Relaxed surfaces of Ni21B20 (C2/m)

Miller indices refer to the conventional cell with roughly a = 5.9 Å, b = 5.8 Å, c = 19.6 Å, beta = 94.3°. A slab's termination, or an adsorbate's site, needn't be the most stable one. Unless it was free, the lattice is the bulk crystal's, which may come from another functional.

A (001) slab (40 B and 42 Ni atoms), relaxed in r2SCAN:
82
Lattice="4.1305 0 0 0.3004 8.2555 0 0 0 33.7029" pbc="T T F"
Ni 0 0 7.134
Ni 2.065 0 8.493
Ni 0.082 2.117 8.509
Ni 2.215 4.127 8.538
Ni 4.347 6.137 8.509
B 2.143 2.065 8.943
B 4.28 4.127 8.942
B 2.287 6.189 8.943
B 0 0 8.982
B 1.079 1.051 9.984
B 3.205 3.096 9.984
B 1.225 5.159 9.983
B 3.351 7.204 9.984
Ni 3.131 1.032 10.589
Ni 1.137 3.1 10.604
Ni 3.293 5.155 10.604
Ni 1.3 7.222 10.589
Ni 1.066 1.031 12.089
Ni 3.207 3.095 12.093
Ni 1.223 5.16 12.092
Ni 3.364 7.224 12.089
B 3.134 1.031 12.671
B 1.143 3.097 12.675
B 3.287 5.158 12.675
B 1.296 7.223 12.671
B 2.065 0 13.669
B 4.203 2.064 13.671
B 2.215 4.128 13.674
B 0.227 6.191 13.671
Ni 0 -0.001 14.25
Ni 2.139 2.064 14.252
Ni 4.28 4.127 14.255
Ni 2.291 6.191 14.252
Ni 2.065 0 15.77
Ni 4.204 2.062 15.772
Ni 2.215 4.128 15.773
Ni 0.226 6.192 15.772
B 4.13 -0.001 16.351
B 2.14 2.064 16.352
B 0.15 4.128 16.353
B 2.291 6.191 16.353
B 1.07 1.031 17.35
B 3.21 3.095 17.351
B 1.22 5.16 17.352
B 3.36 7.223 17.35
Ni 3.135 1.031 17.93
Ni 1.146 3.096 17.931
Ni 3.285 5.159 17.932
Ni 1.294 7.222 17.931
Ni 1.07 1.032 19.448
Ni 3.211 3.095 19.451
Ni 1.22 5.16 19.452
Ni 3.359 7.223 19.451
B 3.135 1.031 20.029
B 1.147 3.095 20.032
B 3.285 5.159 20.034
B 1.293 7.223 20.032
B 2.063 0.001 21.028
B 0.077 2.062 21.028
B 2.216 4.128 21.032
B 4.355 6.191 21.032
Ni 2.144 2.064 21.61
Ni 0.153 4.128 21.614
Ni 2.287 6.191 21.614
Ni 4.427 8.254 21.611
Ni 2.057 0.004 23.099
Ni 0.083 2.059 23.099
Ni 2.22 4.127 23.114
Ni 4.351 6.192 23.114
B 4.125 0 23.72
B 2.145 2.063 23.719
B 4.271 4.108 23.719
B 2.299 6.21 23.719
B 1.22 5.159 24.721
B 1.07 1.032 24.761
B 3.207 3.093 24.76
B 3.364 7.225 24.76
Ni 3.135 1.031 25.165
Ni 1.138 3.041 25.194
Ni 3.285 5.159 25.21
Ni 1.303 7.277 25.194
Ni 1.22 5.159 26.569

A (001) slab (20 B and 21 Ni atoms), relaxed in r2SCAN with the first 22 atoms held:
41
Lattice="4.1305 0 0 -0.1502 4.1277 0 0 0 32.2233" pbc="T T F"
Ni 3.057 1.035 12.087
Ni 0.923 3.093 12.088
B 0.993 1.031 12.675
B 2.986 3.098 12.675
B 2.065 0.001 13.671
B 4.054 2.064 13.671
Ni 0 0 14.255
Ni 1.989 2.065 14.252
Ni 2.064 0.001 15.772
Ni 4.054 2.065 15.772
B 0 0 16.353
B 1.99 2.064 16.353
B 0.921 3.095 17.35
B 3.061 1.031 17.35
Ni 0.997 1.03 17.931
Ni 2.987 3.094 17.931
Ni 3.061 1.031 19.448
Ni 0.922 3.094 19.451
B 0.996 1.03 20.032
B 2.987 3.095 20.032
B 2.068 0 21.027
B -0.075 2.061 21.027
Ni 0 0 7.11
Ni 2.065 0 8.489
Ni -0.075 2.064 8.489
B 0 0 8.971
B 1.99 2.064 8.958
B 3.049 1.043 9.989
B 0.932 3.085 9.99
Ni 0.99 1.027 10.591
Ni 2.99 3.101 10.591
Ni 1.991 2.063 21.609
Ni -0.148 4.126 21.61
Ni -0.074 2.062 23.1
Ni 1.917 4.127 23.1
B 1.991 2.063 23.723
B -0.149 4.126 23.724
B 3.062 1.031 24.757
B 0.921 3.095 24.757
Ni 0.997 1.031 25.157
Ni 2.986 3.094 25.157

A (11-2) slab (60 B and 63 Ni atoms), relaxed in r2SCAN:
123
Lattice="4.1305 0 0 0.769 21.0043 0 0 0 25.4849" pbc="T T F"
B 4.146 15.6 7.045
Ni 2.016 15.107 7.234
B 3.109 11.797 7.311
Ni 0.987 11.322 7.53
B 3.062 16.85 7.522
Ni 0.977 17.351 7.538
B 2.113 8.006 7.626
B 2.025 13.116 7.666
Ni 4.078 13.659 7.662
Ni 4.127 7.535 7.85
B 1.131 4.223 7.966
B 1.02 9.33 7.977
Ni 3.062 9.871 7.95
Ni 3.144 3.749 8.194
B 0.178 0.47 8.346
B 4.167 5.54 8.31
Ni 2.076 6.085 8.28
B 3.189 1.76 8.65
Ni 1.1 2.321 8.639
Ni 2.966 20.977 8.695
B 1.995 16.303 8.891
Ni 0.913 19.62 8.855
B 0.984 12.555 9.129
Ni 4.021 15.774 9.213
Ni 2.979 18.161 9.171
B 4.11 8.782 9.435
Ni 3.028 12.014 9.424
B 0.922 17.715 9.506
Ni 2.03 8.235 9.735
Ni 1.972 14.353 9.659
B 3.128 4.999 9.772
B 4.041 13.823 9.827
Ni 0.971 10.586 9.951
B 2.165 1.26 10.141
Ni 1.052 4.464 10.085
B 3.039 10.056 10.118
Ni 4.11 6.806 10.273
Ni 0.089 0.724 10.394
B 2.052 6.28 10.443
Ni 3.144 3.036 10.624
B 1.075 2.494 10.799
B 3.957 17.131 10.799
Ni 1.896 16.53 11.011
B 2.983 13.271 11.155
Ni 0.918 12.73 11.344
Ni 0.833 18.914 11.261
B 2.889 18.382 11.406
B 1.985 9.495 11.453
Ni 4.05 8.955 11.644
Ni 3.968 15.11 11.593
B 0.998 5.711 11.779
B 1.906 14.572 11.769
Ni 2.986 11.321 11.884
Ni 3.06 5.169 11.985
B 4.147 1.887 12.132
B 0.917 10.788 12.082
Ni 1.992 7.545 12.197
Ni 2.077 1.419 12.318
B 4.057 7.009 12.396
Ni 0.998 3.748 12.533
Ni 0 0 12.742
B 1.83 17.803 12.731
B 3.07 3.201 12.754
Ni 3.901 17.256 12.952
B 0.842 13.996 13.089
Ni 2.823 19.585 13.167
Ni 2.908 13.459 13.288
B 3.983 10.217 13.403
B 0.753 19.118 13.353
Ni 1.84 15.836 13.5
Ni 1.913 9.684 13.601
B 2.993 6.432 13.716
B 3.902 15.293 13.706
Ni 0.849 12.049 13.841
Ni 0.931 5.894 13.892
B 2.914 11.509 14.032
B 2.011 2.622 14.079
Ni 3.982 8.274 14.141
Ni 4.066 2.09 14.224
B 1.917 7.734 14.33
Ni 3.004 4.474 14.474
B 0.942 3.874 14.686
B 3.825 18.51 14.686
Ni 1.755 17.968 14.861
B 2.848 14.725 15.042
Ni 4.811 20.28 15.091
Ni 0.79 14.199 15.212
B 2.734 19.744 15.344
B 1.861 10.948 15.367
Ni 3.848 16.541 15.4
Ni 3.928 10.418 15.534
B 0.858 7.181 15.658
Ni 2.869 12.769 15.75
B 1.772 16.006 15.713
Ni 2.927 6.651 15.826
B 3.977 3.289 15.979
B 0.789 12.222 16.05
Ni 1.872 8.99 16.06
Ni 1.921 2.844 16.314
Ni 0.879 5.23 16.271
B 3.916 8.45 16.356
Ni 3.986 1.384 16.63
B 2.904 4.702 16.594
Ni 1.934 0.027 16.79
Ni 3.8 18.683 16.846
B 1.71 19.244 16.835
B 4.722 20.534 17.139
Ni 2.823 14.919 17.205
B 0.732 15.464 17.175
Ni 1.756 17.256 17.291
Ni 1.838 11.133 17.535
B 3.879 11.674 17.507
B 3.769 16.781 17.519
Ni 0.772 13.469 17.635
Ni 0.821 7.345 17.822
B 2.875 7.889 17.819
Ni 3.922 3.653 17.947
B 2.786 12.998 17.859
B 1.838 4.155 17.963
Ni 3.913 9.683 17.955
B 1.791 9.207 18.174
Ni 2.883 5.898 18.25
B 0.753 5.404 18.44

A (111) slab (60 B and 63 Ni atoms), relaxed in r2SCAN:
123
Lattice="4.1305 0 0 1.2197 20.3864 0 0 0 26.574" pbc="T T F"
B 1.893 5.48 7.068
B 2.928 1.687 7.154
Ni 0.798 2.198 7.299
Ni 3.915 5.982 7.253
Ni 2.864 3.677 7.595
B 0.806 4.208 7.565
Ni 1.852 7.402 7.6
B 1.84 0.489 7.744
B 3.949 7.928 7.679
Ni 5.108 20.38 7.803
B 2.865 8.824 8.723
B 1.9 12.621 8.882
B 5.081 16.386 8.925
B 3.877 4.902 8.969
Ni 0.781 9.272 8.959
B 0.771 1.164 9.058
Ni 3.92 13.113 9.059
Ni 1.779 5.449 9.223
Ni 2.966 16.923 9.227
Ni 2.793 1.721 9.334
B 0.814 11.334 9.343
B 3.959 15.137 9.341
Ni 5.04 18.271 9.304
Ni 2.85 10.811 9.356
Ni 1.874 14.578 9.385
Ni 2.977 19.727 9.505
Ni 3.842 6.914 9.603
B 1.807 7.537 9.608
Ni 0.741 3.166 9.652
B 2.809 3.711 9.779
B 5.049 20.218 9.801
B 3.908 12.023 10.743
B 2.937 15.775 10.781
B 0.758 8.221 10.878
B 2.733 0.528 11.034
B 1.748 4.394 11.045
Ni 2.83 8.781 10.974
Ni 1.828 12.586 11.022
Ni 4.982 16.332 10.997
Ni 0.67 1.142 11.2
Ni 3.812 4.944 11.197
Ni 0.772 10.257 11.354
Ni 3.921 14.051 11.415
B 2.839 10.798 11.511
B 1.849 14.611 11.549
Ni 2.739 2.608 11.649
Ni 1.745 6.417 11.561
Ni 4.967 19.186 11.648
B 3.817 6.988 11.664
B 0.677 3.158 11.783
B 2.889 19.723 11.754
B 1.774 11.49 12.794
B 4.918 15.327 12.821
B 2.764 7.68 12.909
B 0.608 0.042 13.02
B 3.74 3.859 13.044
Ni 0.707 8.249 13.004
Ni 3.835 12.048 12.961
Ni 2.847 15.816 12.97
Ni 2.677 0.602 13.191
Ni 1.673 4.41 13.202
Ni 4.899 17.253 13.287
Ni 2.775 9.709 13.373
Ni 1.772 13.517 13.383
B 0.708 10.26 13.53
Ni 0.614 2.071 13.614
Ni 3.742 5.87 13.57
B 3.84 14.077 13.554
Ni 2.821 18.69 13.604
B 1.685 6.439 13.665
B 2.675 2.629 13.78
B 4.881 19.178 13.753
B 3.772 10.962 14.791
B 2.779 14.783 14.82
B 0.632 7.131 14.91
Ni 1.71 11.511 14.925
Ni 4.832 15.32 14.926
Ni 2.704 7.702 15.013
B 3.819 19.895 15.025
B 1.61 3.321 15.063
Ni 0.527 0.068 15.159
Ni 3.677 3.862 15.22
Ni 0.637 9.176 15.377
Ni 3.779 12.977 15.374
B 2.701 9.725 15.529
B 1.716 13.591 15.54
Ni 2.621 1.533 15.552
Ni 1.618 5.338 15.6
Ni 4.817 18.173 15.577
B 3.691 5.898 15.696
B 0.541 2.096 15.831
B 2.731 18.731 15.793
B 1.64 10.409 16.795
B 4.75 14.288 16.773
Ni 3.708 10.953 16.922
B 2.642 6.582 16.966
Ni 0.607 7.205 16.971
Ni 2.691 14.778 17.069
B 3.635 2.786 17.231
Ni 1.598 3.308 17.219
Ni 1.655 12.398 17.24
B 1.709 19.368 17.233
Ni 3.794 19.928 17.189
Ni 4.759 16.235 17.27
Ni 2.703 17.582 17.347
Ni 2.67 8.671 17.351
Ni 0.529 1.006 17.515
B 3.677 12.955 17.516
Ni 3.667 4.847 17.615
B 0.572 9.218 17.605
B 4.718 18.12 17.649
B 2.548 1.498 17.692
B 1.584 5.295 17.851
B 2.608 13.63 18.83
Ni 4.691 14.126 18.771
B 0.5 6.191 18.895
Ni 2.596 6.717 18.974
B 3.643 9.911 19.009
Ni 1.585 10.443 18.979
Ni 0.534 8.137 19.321
Ni 3.651 11.921 19.275
B 1.521 12.432 19.42
B 2.556 8.639 19.506

A (110) slab (60 B and 63 Ni atoms), relaxed in r2SCAN with the first 47 atoms held:
123
Lattice="4.1305 0 0 1.0694 19.7498 0 0 0 26.1023" pbc="T T F"
Ni 2.84 3.213 10.763
Ni 0.773 4.714 10.833
B 2.837 5.3 10.868
B 0.769 9.969 11.112
Ni 2.833 10.548 11.144
Ni 0.769 12.064 11.222
B 2.834 12.647 11.253
B 4.9 17.349 11.498
Ni 2.834 17.841 11.522
Ni 4.899 19.319 11.601
Ni 1.765 1.046 11.68
B 3.83 1.539 11.704
B 1.765 6.24 11.949
Ni 3.83 6.824 11.98
Ni 1.766 8.339 12.058
B 3.83 8.919 12.09
B 1.762 13.587 12.334
Ni 3.826 14.174 12.369
Ni 1.759 15.675 12.439
B 3.828 16.278 12.477
B 2.757 2.502 12.79
Ni 0.69 3.106 12.814
Ni 2.756 4.606 12.901
B 0.694 5.193 12.927
B 2.759 9.861 13.173
Ni 0.692 10.441 13.204
Ni 2.758 11.959 13.284
B 0.693 12.539 13.314
B 2.76 17.206 13.556
Ni 4.826 17.733 13.585
Ni 3.753 0.939 13.739
B 1.689 1.467 13.768
B 3.756 6.133 14.01
Ni 1.691 6.714 14.04
Ni 3.756 8.231 14.12
B 1.69 8.811 14.151
B 3.755 13.479 14.398
Ni 1.692 14.066 14.423
Ni 3.759 15.566 14.511
B 1.692 16.17 14.534
B 0.621 2.394 14.847
Ni 2.69 2.997 14.886
Ni 0.623 4.498 14.955
B 2.687 5.085 14.99
B 0.619 9.753 15.234
Ni 2.683 10.333 15.266
Ni 4.749 11.848 15.344
B 0.883 10.234 7.034
Ni 2.909 10.765 7.121
Ni 0.847 12.234 7.193
B 2.945 12.764 7.166
B 5.041 17.584 7.478
Ni 4.985 19.521 7.618
B 3.968 1.712 7.684
Ni 2.916 18.183 7.704
Ni 1.846 1.09 7.849
B 3.928 9.073 7.766
B 1.878 6.519 7.867
Ni 3.895 7.033 7.935
Ni 1.845 8.551 7.905
B 1.871 13.852 8.016
B 3.94 16.432 8.138
Ni 3.911 14.342 8.183
Ni 1.854 15.907 8.288
B 2.867 2.789 8.46
B 0.8 5.357 8.607
Ni 0.782 3.291 8.669
Ni 2.832 4.848 8.738
B 2.88 10.034 9
Ni 0.791 10.629 9.14
B 0.821 12.773 9.136
Ni 2.857 12.16 9.234
B 2.933 17.345 9.425
Ni 4.975 17.952 9.533
B 1.863 1.748 9.648
Ni 3.906 1.137 9.689
B 3.895 6.312 9.825
Ni 1.808 6.935 9.954
Ni 3.884 8.457 10.014
B 1.819 9.013 10.02
B 3.897 13.698 10.251
Ni 1.838 14.263 10.267
Ni 3.918 15.771 10.364
B 1.837 16.354 10.406
B 0.766 2.635 10.724
B 2.682 12.407 15.383
B 4.74 17.145 15.6
Ni 2.684 17.621 15.747
B 3.668 1.325 15.812
Ni 1.615 0.834 15.922
Ni 4.782 19.102 15.862
B 1.622 6.051 16.073
Ni 3.692 6.61 16.081
Ni 1.642 8.122 16.146
B 3.685 8.739 16.273
Ni 3.711 13.918 16.411
B 1.618 13.316 16.501
Ni 1.638 15.414 16.456
B 3.67 15.997 16.613
Ni 0.57 2.963 16.84
B 2.604 2.369 16.939
Ni 2.641 4.46 16.963
B 0.553 5.049 17.104
Ni 0.609 10.2 17.365
B 2.643 9.691 17.49
Ni 2.662 11.765 17.465
B 4.697 12.249 17.629
Ni 4.666 17.379 17.639
Ni 3.604 0.889 17.816
B 2.592 16.898 17.769
B 1.528 1.355 18
Ni 1.591 6.517 18.206
Ni 3.674 8.03 18.169
B 1.559 8.541 18.238
B 3.632 6 18.341
B 3.614 13.321 18.493
Ni 1.57 13.849 18.454
Ni 3.621 15.309 18.547
B 1.506 15.854 18.604
B 0.441 2.313 18.933
Ni 2.557 2.858 18.934
Ni 0.508 4.32 18.988
B 2.543 4.847 19.084
